Relaxed structures: P4132 Nb3Al2C(110) on Im-3m Na(110)

1 cell of Nb3Al2C(110) on 6 of Na(110), with [001] along [1-1-1]; the film is strained by +2.3% and +2.3% in the plane and −1.1% along its normal. The learned potential PET-MAD placed the film on the substrate, for up to three pairs of terminations. DFT then relaxed up to 6 Å on each side of the interface, with the rest of the substrate held and the rest of the film rigid, and the same atoms of each slab alone.

The interface (24 Al, 12 C, 24 Na and 36 Nb atoms), relaxed in r2SCAN+rVV10:
96
Lattice="-7.2458 0 0 0 -10.2471 0 0 0 38.4" pbc="T T F"
Na -6.037 -8.541 6.965
Na -2.414 -8.541 6.965
Na -7.245 -5.125 6.965
Na -3.622 -5.125 6.965
Na -4.829 -1.709 6.965
Na -1.206 -1.709 6.965
Na -4.83 -6.837 9.92
Na -1.207 -6.837 9.92
Na -6.037 -3.421 9.92
Na -2.414 -3.421 9.92
Na -7.245 -0.005 9.92
Na -3.622 -0.005 9.92
Na -2.251 -8.526 12.762
Na -3.825 -5.111 12.752
Na -1.253 -1.861 12.761
Na -4.785 -1.524 12.758
Na -5.744 -8.29 12.928
Na -0.322 -5.357 12.976
Na -7.14 -10.155 15.242
Na -6.157 -3.406 15.254
Na -2.851 -3.392 15.805
Na -3.175 -0.054 15.837
Na -1.598 -7.19 16.274
Na -4.518 -6.423 16.255
Al -6.288 -8.183 17.83
Al -7.063 -5.388 17.823
Nb -0.518 -2.592 17.803
Nb -5.579 -0.728 17.805
Al -0.94 -10.015 18.358
Al -5.158 -3.557 18.354
C -3.051 -6.786 18.641
Nb -3.668 -8.914 18.956
Nb -2.433 -4.659 18.958
Nb -3.05 -1.662 19.169
Nb -1.194 -7.266 19.603
Nb -4.908 -6.305 19.601
C -1.226 -2.905 19.719
C -4.875 -0.421 19.721
Nb -6.674 -1.663 20.225
Nb -6.072 -8.916 20.532
Nb -0.028 -4.655 20.531
Al -1.632 -9.884 20.913
C -6.673 -6.785 20.898
Al -4.469 -3.689 20.912
Al -3.442 -8.061 21.633
Al -2.659 -5.511 21.634
Nb -1.848 -2.548 21.76
Nb -4.253 -0.778 21.76
Nb -0.661 -7.628 22.535
Nb -5.439 -5.944 22.535
Al -6.277 -2.95 22.713
Al -7.068 -0.375 22.713
Al -5.267 -8.798 23.39
Al -0.833 -4.772 23.391
C -3.052 -1.663 23.414
Nb -2.453 -9.769 23.808
Nb -3.647 -3.808 23.809
Nb -3.05 -6.785 24.208
C -1.239 -8.064 24.634
C -4.863 -5.511 24.636
Nb -1.24 -2.117 24.631
Nb -4.857 -1.21 24.635
Nb -6.673 -6.788 25.064
Nb -0.028 -9.768 25.462
Nb -6.072 -3.801 25.462
Al -4.457 -8.803 25.879
Al -1.641 -4.772 25.882
C -6.673 -1.663 25.852
Al -3.444 -2.946 26.575
Al -2.656 -0.384 26.576
Nb -1.811 -7.64 26.722
Nb -4.285 -5.929 26.721
Nb -0.633 -2.545 27.505
Nb -5.467 -0.782 27.507
Al -6.284 -8.071 27.618
Al -7.06 -5.505 27.622
C -3.053 -6.785 28.325
Al -0.863 -9.878 28.368
Al -5.237 -3.694 28.372
Nb -3.672 -8.916 28.697
Nb -2.429 -4.659 28.695
Nb -3.043 -1.661 29.074
C -1.276 -2.916 29.565
C -4.823 -0.42 29.568
Nb -1.406 -7.276 29.715
Nb -4.692 -6.292 29.723
Nb -6.681 -1.661 30.002
Nb -6.056 -8.916 30.266
C -6.672 -6.785 30.312
Nb -0.044 -4.654 30.274
Al -1.548 -9.968 30.958
Al -4.551 -3.6 30.967
Al -3.535 -8.141 31.457
Al -2.561 -5.431 31.456
Nb -1.958 -2.627 31.483
Nb -4.139 -0.693 31.485

The strained slab of P4132 Nb3Al2C(110) alone (24 Al, 12 C and 36 Nb atoms), relaxed in r2SCAN+rVV10:
72
Lattice="-7.2458 0 0 0 -10.2471 0 0 0 26.88" pbc="T T F"
Al -6.222 -8.162 6.6
Al -7.119 -5.415 6.6
Nb -0.526 -2.592 6.606
Nb -5.57 -0.738 6.606
Al -0.938 -9.992 7.121
Al -5.157 -3.585 7.121
C -3.047 -6.788 7.686
Nb -3.682 -8.923 7.775
Nb -2.412 -4.653 7.775
Nb -3.047 -1.665 8.013
Nb -1.131 -7.28 8.39
Nb -4.963 -6.296 8.39
C -1.203 -2.898 8.516
C -4.891 -0.43 8.515
Nb -6.67 -1.665 9.02
Nb -6.029 -8.906 9.353
Nb -0.065 -4.67 9.353
Al -1.614 -9.883 9.703
C -6.67 -6.788 9.716
Al -4.48 -3.694 9.703
Al -3.428 -8.062 10.437
Al -2.666 -5.514 10.438
Nb -1.854 -2.557 10.562
Nb -4.24 -0.772 10.562
Nb -0.661 -7.634 11.333
Nb -5.433 -5.943 11.334
Al -6.274 -2.95 11.517
Al -7.064 -0.38 11.517
Al -5.264 -8.8 12.192
Al -0.83 -4.774 12.193
C -3.049 -1.665 12.216
Nb -2.45 -9.771 12.61
Nb -3.644 -3.81 12.611
Nb -3.047 -6.788 13.01
C -1.236 -8.066 13.435
C -4.86 -5.513 13.438
Nb -1.237 -2.119 13.434
Nb -4.854 -1.212 13.437
Nb -6.671 -6.79 13.866
Nb -0.025 -9.77 14.264
Nb -6.069 -3.803 14.264
Al -4.454 -8.805 14.681
Al -1.638 -4.774 14.684
C -6.67 -1.665 14.654
Al -3.441 -2.948 15.377
Al -2.653 -0.386 15.378
Nb -1.808 -7.642 15.524
Nb -4.282 -5.931 15.523
Nb -0.631 -2.547 16.307
Nb -5.464 -0.784 16.309
Al -6.281 -8.073 16.42
Al -7.057 -5.507 16.424
C -3.05 -6.788 17.127
Al -0.86 -9.88 17.17
Al -5.234 -3.696 17.173
Nb -3.67 -8.918 17.499
Nb -2.426 -4.662 17.497
Nb -3.04 -1.663 17.876
C -1.273 -2.918 18.367
C -4.821 -0.422 18.37
Nb -1.403 -7.278 18.517
Nb -4.689 -6.294 18.525
Nb -6.678 -1.663 18.804
Nb -6.053 -8.918 19.068
C -6.669 -6.787 19.114
Nb -0.041 -4.656 19.076
Al -1.545 -9.97 19.76
Al -4.548 -3.602 19.769
Al -3.533 -8.143 20.259
Al -2.558 -5.433 20.258
Nb -1.955 -2.629 20.285
Nb -4.136 -0.695 20.287

The interface (24 Al, 12 C, 24 Na and 36 Nb atoms), relaxed in r2SCAN+rVV10:
96
Lattice="-7.2458 0 0 0 -10.2471 0 0 0 38.4" pbc="T T F"
Na -6.037 -8.541 6.942
Na -2.414 -8.541 6.942
Na -7.245 -5.125 6.942
Na -3.622 -5.125 6.942
Na -4.829 -1.709 6.942
Na -1.206 -1.709 6.942
Na -4.83 -6.837 9.897
Na -1.207 -6.837 9.897
Na -6.037 -3.421 9.897
Na -2.414 -3.421 9.897
Na -7.245 -0.005 9.897
Na -3.622 -0.005 9.897
Na -3.646 -5.311 12.625
Na -7.176 -5.022 12.621
Na -2.401 -8.591 12.812
Na -1.139 -1.717 12.815
Na -6.033 -8.56 12.976
Na -4.738 -1.805 12.97
Na -0.94 -6.634 15.382
Na -2.497 -3.785 15.367
Na -3.723 -9.707 15.995
Na -4.677 -6.686 16.019
Na -6.002 -3.759 16.018
Na -6.965 -0.747 15.994
Al -6.859 -8.354 17.554
Al -3.823 -2.103 17.557
C -1.718 -5.23 17.669
Nb -2.232 -7.395 18.089
Nb -1.205 -3.067 18.089
Nb -1.718 -0.107 18.389
C -3.536 -9.015 18.593
C -7.147 -1.447 18.592
Nb -7.149 -5.69 18.661
Nb -3.533 -4.771 18.66
Nb -5.341 -0.106 19.01
Nb -4.734 -7.364 19.496
Nb -5.949 -3.096 19.496
C -5.341 -5.23 19.835
Al -0.316 -8.335 19.983
Al -3.12 -2.127 19.984
Al -2.111 -6.503 20.665
Al -1.326 -3.958 20.665
Nb -2.944 -9.483 20.767
Nb -0.493 -0.979 20.766
Nb -6.566 -6.073 21.537
Nb -4.116 -4.387 21.538
Al -5.721 -9.086 21.665
Al -4.962 -1.375 21.665
Al -3.949 -7.25 22.385
Al -6.733 -3.211 22.386
C -1.718 -0.108 22.384
Nb -1.121 -8.213 22.801
Nb -2.316 -2.251 22.802
Nb -1.719 -5.229 23.201
Nb -3.525 -9.9 23.628
C -7.153 -6.508 23.627
C -3.532 -3.955 23.629
Nb -7.155 -0.561 23.625
Nb -5.342 -5.231 24.057
Nb -5.942 -8.212 24.454
Nb -4.741 -2.245 24.455
C -5.341 -0.107 24.845
Al -3.125 -7.247 24.872
Al -0.309 -3.216 24.875
Al -1.325 -9.075 25.569
Al -2.112 -1.389 25.568
Nb -0.494 -6.091 25.715
Nb -2.935 -4.366 25.712
Nb -4.109 -9.49 26.479
Nb -6.574 -0.971 26.479
Al -4.938 -6.518 26.629
Al -5.741 -3.946 26.631
Al -6.76 -8.337 27.333
Al -3.922 -2.127 27.334
C -1.72 -5.232 27.376
Nb -2.31 -7.357 27.73
Nb -1.125 -3.108 27.729
Nb -1.713 -0.105 28.129
C -3.517 -9.099 28.549
C -7.167 -1.369 28.545
Nb -7.122 -5.691 28.592
Nb -3.561 -4.773 28.593
Nb -5.346 -0.105 28.95
Nb -4.731 -7.408 29.43
Nb -5.95 -3.054 29.429
C -5.341 -5.231 29.816
Al -0.339 -8.38 29.853
Al -3.094 -2.083 29.852
Nb -2.956 -9.387 30.534
Nb -0.477 -1.07 30.534
Al -2.159 -6.496 30.563
Al -1.28 -3.961 30.567
Nb -6.632 -5.987 31.253
Nb -4.057 -4.465 31.253
Al -5.663 -9.08 31.485
Al -5.011 -1.387 31.485

The strained slab of P4132 Nb3Al2C(110) alone (24 Al, 12 C and 36 Nb atoms), relaxed in r2SCAN+rVV10:
72
Lattice="-7.2458 0 0 0 -10.2471 0 0 0 28" pbc="T T F"
Al -6.849 -8.275 7.052
Al -3.829 -2.197 7.052
C -1.716 -5.235 7.186
Nb -2.242 -7.405 7.544
Nb -1.19 -3.066 7.544
Nb -1.717 -0.112 7.814
C -3.546 -9.027 8.058
C -7.131 -1.443 8.058
Nb -7.186 -5.696 8.166
Nb -3.492 -4.776 8.166
Nb -5.339 -0.113 8.512
Nb -4.732 -7.375 8.979
Nb -5.946 -3.097 8.978
C -5.339 -5.236 9.292
Al -0.33 -8.345 9.47
Al -3.103 -2.127 9.47
Al -2.108 -6.508 10.141
Al -1.324 -3.963 10.141
Nb -2.938 -9.492 10.237
Nb -0.495 -0.98 10.237
Nb -6.562 -6.078 11.022
Nb -4.115 -4.393 11.022
Al -5.716 -9.089 11.145
Al -4.962 -1.382 11.145
Al -3.946 -7.253 11.865
Al -6.732 -3.218 11.866
C -1.716 -0.113 11.864
Nb -1.119 -8.218 12.278
Nb -2.314 -2.256 12.279
Nb -1.717 -5.234 12.678
Nb -3.523 -9.905 13.106
C -7.151 -6.513 13.104
C -3.53 -3.96 13.106
Nb -7.153 -0.566 13.102
Nb -5.34 -5.237 13.534
Nb -5.94 -8.217 13.932
Nb -4.739 -2.25 13.932
Al -3.123 -7.252 14.349
C -5.339 -0.112 14.322
Al -0.307 -3.221 14.353
Al -1.323 -9.08 15.046
Al -2.111 -1.394 15.045
Nb -0.492 -6.096 15.192
Nb -2.933 -4.372 15.189
Nb -4.107 -9.495 15.956
Nb -6.572 -0.976 15.956
Al -4.936 -6.524 16.106
Al -5.739 -3.951 16.108
Al -6.758 -8.342 16.81
Al -3.92 -2.132 16.811
C -1.718 -5.237 16.854
Nb -2.308 -7.362 17.208
Nb -1.123 -3.114 17.206
Nb -1.711 -0.11 17.607
C -3.515 -9.104 18.026
C -7.165 -1.375 18.023
Nb -7.12 -5.696 18.069
Nb -3.559 -4.778 18.07
Nb -5.344 -0.11 18.427
Nb -4.729 -7.413 18.908
Nb -5.948 -3.059 18.906
Al -0.337 -8.385 19.33
C -5.339 -5.236 19.293
Al -3.092 -2.088 19.329
Nb -2.954 -9.393 20.011
Al -2.157 -6.501 20.041
Al -1.278 -3.966 20.044
Nb -0.475 -1.075 20.011
Nb -6.63 -5.993 20.73
Nb -4.055 -4.47 20.73
Al -5.661 -9.085 20.962
Al -5.009 -1.392 20.962

The interface (24 Al, 12 C, 24 Na and 36 Nb atoms), relaxed in r2SCAN+rVV10:
96
Lattice="-7.2458 0 0 0 -10.2471 0 0 0 38.4" pbc="T T F"
Na -6.037 -8.541 6.824
Na -2.414 -8.541 6.824
Na -7.245 -5.125 6.824
Na -3.622 -5.125 6.824
Na -4.829 -1.709 6.824
Na -1.206 -1.709 6.824
Na -4.83 -6.837 9.779
Na -1.207 -6.837 9.779
Na -6.037 -3.421 9.779
Na -2.414 -3.421 9.779
Na -7.245 -0.005 9.779
Na -3.622 -0.005 9.779
Na -5.982 -8.645 12.538
Na -2.29 -8.495 12.6
Na -3.394 -5.073 12.608
Na -1.28 -1.72 12.632
Na -7.144 -5.19 12.685
Na -4.923 -1.947 12.96
Na -4.711 -6.681 15.165
Na -3.812 -9.868 15.301
Na -7.086 -0.353 15.565
Na -0.897 -7.245 15.819
Na -2.346 -3.049 15.857
Na -6.311 -4.025 16.009
Al -3.745 -4.996 17.646
Al -3.248 -7.659 17.652
Nb -4.68 -1.721 17.872
Nb -2.238 -0.279 17.91
Nb -5.899 -7.118 18.616
Nb -1.025 -5.225 18.636
Al -0.311 -2.322 18.633
Al -6.631 -10.016 18.692
Al -1.242 -8.14 19.297
Al -5.686 -4.183 19.276
C -3.47 -1.031 19.418
Nb -2.869 -3.201 19.735
Nb -4.088 -9.135 19.828
Nb -3.452 -6.186 20.166
C -5.302 -7.397 20.606
C -1.655 -4.918 20.611
Nb -5.267 -1.521 20.606
Nb -1.657 -0.591 20.608
Nb -7.103 -6.174 21.07
Nb -6.511 -9.15 21.443
Nb -0.431 -3.196 21.427
Al -2.053 -8.191 21.841
Al -4.881 -4.163 21.829
C -7.083 -1.053 21.816
Al -3.074 -2.342 22.538
Al -3.856 -10.018 22.552
Nb -4.678 -7.054 22.676
Nb -2.253 -5.296 22.681
Nb -5.867 -1.915 23.463
Nb -1.066 -0.189 23.465
Al -0.231 -7.456 23.611
Al -6.693 -4.895 23.608
Al -5.682 -9.289 24.305
C -3.467 -6.176 24.329
Al -1.248 -3.067 24.307
Nb -2.868 -8.317 24.723
Nb -4.062 -4.031 24.724
Nb -3.465 -1.053 25.123
C -1.654 -10.022 25.549
Nb -1.655 -5.722 25.547
Nb -5.272 -6.629 25.551
C -5.278 -2.328 25.551
Nb -7.088 -1.051 25.979
Nb -0.443 -8.318 26.377
Nb -6.487 -4.038 26.377
Al -4.862 -9.278 26.789
C -7.089 -6.177 26.764
Al -2.066 -3.071 26.79
Al -3.083 -7.442 27.506
Al -3.847 -4.905 27.506
Nb -4.676 -1.88 27.627
Nb -2.249 -0.227 27.628
Nb -5.867 -7.031 28.404
Nb -1.064 -5.323 28.409
Al -6.692 -10.018 28.511
Al -0.237 -2.332 28.512
Al -1.23 -8.183 29.202
Al -5.7 -4.166 29.204
C -3.467 -1.05 29.409
Nb -4.065 -9.161 29.657
Nb -2.865 -3.185 29.654
Nb -3.469 -6.18 30.14
Nb -5.352 -1.532 30.458
Nb -1.586 -0.575 30.462
C -5.273 -7.517 30.569
C -1.667 -4.826 30.571
Nb -7.093 -6.173 30.831
Nb -6.558 -9.128 31.137
Nb -0.375 -3.222 31.138
C -7.089 -1.048 31.519
Al -2.015 -8.277 31.617
Al -4.922 -4.071 31.616

The strained slab of P4132 Nb3Al2C(110) alone (24 Al, 12 C and 36 Nb atoms), relaxed in r2SCAN+rVV10:
72
Lattice="-7.2458 0 0 0 -10.2471 0 0 0 28" pbc="T T F"
Al -3.179 -7.45 7.024
Al -3.741 -4.883 7.024
Nb -4.7 -1.725 7.27
Nb -2.223 -0.366 7.27
Al -6.619 -10.017 8.013
Nb -5.865 -7.127 7.977
Nb -1.056 -5.208 7.977
Al -0.301 -2.318 8.014
Al -1.233 -8.153 8.62
Al -5.688 -4.183 8.62
C -3.461 -1.045 8.775
Nb -4.08 -9.121 9.104
Nb -2.841 -3.215 9.105
Nb -3.46 -6.168 9.556
Nb -5.27 -1.519 9.945
Nb -1.651 -0.57 9.945
C -5.287 -7.409 9.958
C -1.633 -4.927 9.958
Nb -7.083 -6.168 10.408
Nb -6.508 -9.147 10.782
Nb -0.413 -3.189 10.782
Al -2.047 -8.189 11.18
Al -4.872 -4.145 11.178
C -7.085 -1.044 11.162
Al -3.855 -10.008 11.885
Al -3.065 -2.327 11.886
Nb -4.675 -7.046 12.028
Nb -2.245 -5.29 12.029
Nb -5.863 -1.907 12.809
Nb -1.061 -0.181 12.812
Al -0.226 -7.448 12.957
Al -6.688 -4.887 12.954
Al -5.677 -9.28 13.652
C -3.462 -6.168 13.675
Al -1.243 -3.058 13.653
Nb -2.863 -8.309 14.07
Nb -4.057 -4.023 14.071
Nb -3.46 -1.045 14.469
C -1.649 -10.013 14.895
Nb -5.267 -6.621 14.897
Nb -1.65 -5.713 14.893
C -5.273 -2.32 14.898
Nb -7.083 -1.043 15.325
Nb -0.438 -8.309 15.723
Nb -6.482 -4.029 15.724
Al -4.857 -9.269 16.135
C -7.084 -6.168 16.111
Al -2.061 -3.063 16.136
Al -3.078 -7.434 16.852
Al -3.842 -4.897 16.852
Nb -4.671 -1.872 16.973
Nb -2.244 -0.218 16.974
Nb -5.862 -7.023 17.75
Nb -1.059 -5.314 17.755
Al -6.687 -10.01 17.857
Al -0.232 -2.324 17.858
Al -1.225 -8.175 18.548
Al -5.695 -4.158 18.55
C -3.462 -1.041 18.755
Nb -4.061 -9.153 19.004
Nb -2.86 -3.177 19
Nb -3.464 -6.172 19.486
Nb -5.347 -1.524 19.805
Nb -1.581 -0.567 19.809
C -5.269 -7.509 19.915
C -1.662 -4.817 19.918
Nb -7.088 -6.165 20.177
Nb -6.553 -9.12 20.483
Nb -0.37 -3.214 20.485
C -7.084 -1.039 20.865
Al -2.01 -8.269 20.963
Al -4.917 -4.063 20.962
